Relaxed structures: I-42m Cu2HgGeS4(110) on R-3m GeSb2Te4(0001)

3 cells of Cu2HgGeS4(110) on 7 of GeSb2Te4(0001), with [1-10] along [10-10]; the film is strained by −4.8% and −5.0% in the plane and +4.5% along its normal. The learned potential PET-MAD placed the film on the substrate, for up to three pairs of terminations. DFT then relaxed up to 6 Å on each side of the interface, with the rest of the substrate held and the rest of the film rigid, and the same atoms of each slab alone.

The strained slab of I-42m Cu2HgGeS4(110) alone (36 Cu, 18 Ge, 18 Hg and 72 S atoms), relaxed in r2SCAN+rVV10:
144
Lattice="0 7.3783 0 -14.9094 -3.6891 0 0 0 38.4" pbc="T T F"
S -5.824 -0.655 6.88
S -10.794 3.034 6.88
S -0.854 3.034 6.88
Cu -14.366 0.699 7.673
Cu -4.426 0.699 7.673
Cu -9.396 4.388 7.673
Ge -6.729 -0.477 8.834
Ge -11.698 3.212 8.834
Ge -1.759 3.212 8.834
S -13.278 -2.594 8.88
S -8.308 1.096 8.88
S -3.338 4.785 8.88
S -13.096 1.478 9.161
S -3.156 1.478 9.161
S -8.126 5.167 9.161
Hg -11.94 -0.721 9.576
Hg -6.971 2.968 9.576
Hg -2.001 6.657 9.576
S -5.539 -0.522 10.792
S -10.508 3.167 10.792
S -0.569 3.167 10.792
Cu -14.039 -2.274 11.007
Cu -9.069 1.415 11.007
Cu -4.099 5.104 11.007
Cu -14.171 1.272 11.145
Cu -4.231 1.272 11.145
Cu -9.201 4.961 11.145
S -10.295 -0.459 11.37
S -5.325 3.23 11.37
S -0.355 6.919 11.37
S -13.109 -2.155 13.12
Ge -11.679 -0.477 13.116
Hg -6.637 -0.471 13.111
S -13.101 1.206 13.118
S -3.161 1.206 13.118
S -8.139 1.534 13.12
Hg -11.607 3.218 13.111
Ge -6.709 3.212 13.116
Hg -1.667 3.218 13.111
S -8.131 4.895 13.118
S -3.169 5.223 13.12
Ge -1.739 6.901 13.116
S -10.381 -0.48 14.928
S -5.411 3.209 14.928
S -0.441 6.898 14.928
Cu -14.101 1.363 15.145
Cu -4.162 1.363 15.145
Cu -9.132 5.052 15.145
Cu -14.105 -2.323 15.15
Cu -9.136 1.366 15.15
Cu -4.166 5.056 15.15
S -5.417 -0.479 15.358
S -10.386 3.21 15.358
S -0.447 3.21 15.358
S -13.101 -2.484 17.175
Hg -11.607 -0.471 17.167
Ge -6.709 -0.477 17.172
S -8.131 1.206 17.175
S -13.109 1.534 17.176
S -3.169 1.534 17.176
Ge -11.679 3.212 17.172
Hg -6.637 3.218 17.167
Ge -1.739 3.212 17.172
S -3.161 4.895 17.175
S -8.139 5.223 17.176
Hg -1.667 6.907 17.167
S -5.411 -0.48 18.984
S -10.381 3.209 18.984
S -0.441 3.209 18.984
Cu -14.101 -2.327 19.201
Cu -14.105 1.366 19.206
Cu -9.132 1.363 19.201
Cu -4.166 1.366 19.206
Cu -9.136 5.056 19.206
Cu -4.162 5.052 19.201
S -10.386 -0.479 19.414
S -5.417 3.21 19.414
S -0.447 6.899 19.414
S -13.109 -2.155 21.233
Ge -11.679 -0.477 21.229
Hg -6.637 -0.471 21.223
S -13.101 1.206 21.231
S -3.161 1.206 21.231
S -8.139 1.534 21.233
Hg -11.607 3.218 21.223
Ge -6.709 3.212 21.229
Hg -1.667 3.218 21.223
S -8.131 4.895 21.231
S -3.169 5.223 21.233
Ge -1.739 6.901 21.229
S -10.381 -0.48 23.041
S -5.411 3.209 23.041
S -0.441 6.898 23.041
Cu -14.105 -2.323 23.263
Cu -14.101 1.363 23.257
Cu -9.136 1.366 23.263
Cu -4.162 1.363 23.257
Cu -9.132 5.052 23.257
Cu -4.166 5.056 23.263
S -5.417 -0.479 23.47
S -10.386 3.21 23.47
S -0.447 3.21 23.47
S -13.101 -2.484 25.287
Hg -11.607 -0.471 25.279
Ge -6.709 -0.477 25.285
S -8.131 1.206 25.287
S -13.109 1.534 25.289
S -3.169 1.534 25.289
Ge -11.679 3.212 25.285
Hg -6.637 3.218 25.279
Ge -1.739 3.212 25.285
S -3.161 4.895 25.287
S -8.139 5.223 25.289
Hg -1.667 6.907 25.279
S -5.325 -0.45 27.024
S -10.295 3.239 27.024
S -0.356 3.239 27.024
Cu -14.184 -2.41 27.249
Cu -9.214 1.279 27.249
Cu -4.244 4.968 27.249
Cu -14.039 1.421 27.403
Cu -4.099 1.421 27.403
Cu -9.069 5.11 27.403
S -10.507 -0.516 27.608
S -5.537 3.173 27.608
S -0.567 6.862 27.608
Hg -6.976 -0.724 28.805
Hg -11.946 2.965 28.805
Hg -2.006 2.965 28.805
S -13.108 -2.22 29.233
S -8.138 1.469 29.233
S -3.168 5.158 29.233
S -13.283 1.104 29.534
S -3.343 1.104 29.534
S -8.313 4.793 29.534
Ge -11.718 -0.482 29.561
Ge -6.748 3.207 29.561
Ge -1.778 6.896 29.561
Cu -14.36 -3.013 30.73
Cu -9.39 0.676 30.73
Cu -4.42 4.365 30.73
S -10.797 -0.667 31.51
S -5.827 3.022 31.51
S -0.857 6.711 31.51
